Relaxed crystal structures

SrPH (R3m), relaxed in HSE06:
{"group": "R3m", "cell": {"a": 4.661, "c": 9.987}, "sites": [["Sr", "3a", 0, 0, 0], ["P", "3a", 0, 0, 0.4996], ["H", "3a", 0, 0, 0.3554]]}

SrPH (Pnma), relaxed in HSE06:
{"group": "Pnma", "cell": {"a": 8.502, "b": 4.698, "c": 6.307}, "sites": [["Sr", "4c", 0.124, 0.25, 0.2237], ["P", "4c", 0.1211, 0.25, 0.7247], ["H", "4c", 0.265, 0.25, 0.845]]}

Sr2MgP2 (Cmc21), relaxed in HSE06:
{"group": "Cmc2_1", "cell": {"a": 4.325, "b": 16.383, "c": 7.575}, "sites": [["Sr", "4a", 0, 0.0386, 0], ["Sr", "4a", 0, 0.2041, 0.338], ["Mg", "4a", 0, 0.4055, 0.1483], ["P", "4a", 0, 0.1703, 0.7292], ["P", "4a", 0, 0.4416, 0.8004]]}

Sr6P3N (R-3), relaxed in HSE06:
{"group": "R-3", "cell": {"a": 12.497, "c": 14.014}, "sites": [["Sr", "18f", 0.0288, 0.1985, 0.4024], ["Sr", "18f", 0.03, 0.1841, 0.8918], ["P", "18f", 0.0468, 0.2701, 0.195], ["N", "3a", 0, 0, 0], ["N", "3b", 0, 0, 0.5]]}

Sr3P2 (R-3), relaxed in HSE06:
{"group": "R-3", "cell": {"a": 12.808, "c": 15.16}, "sites": [["Sr", "18f", 0.0254, 0.2161, 0.4029], ["Sr", "18f", 0.0281, 0.1879, 0.8721], ["P", "18f", 0.0434, 0.2687, 0.2066], ["P", "3a", 0, 0, 0], ["P", "3b", 0, 0, 0.5]]}

Sr3In2P4 (Pnnm), relaxed in HSE06:
{"group": "Pnnm", "cell": {"a": 6.956, "b": 16.272, "c": 4.293}, "sites": [["Sr", "2a", 0, 0, 0], ["Sr", "4g", 0.2952, 0.199, 0], ["In", "4g", 0.131, 0.4153, 0], ["P", "4g", 0.2377, 0.5678, 0], ["P", "4g", 0.2506, 0.8348, 0]]}
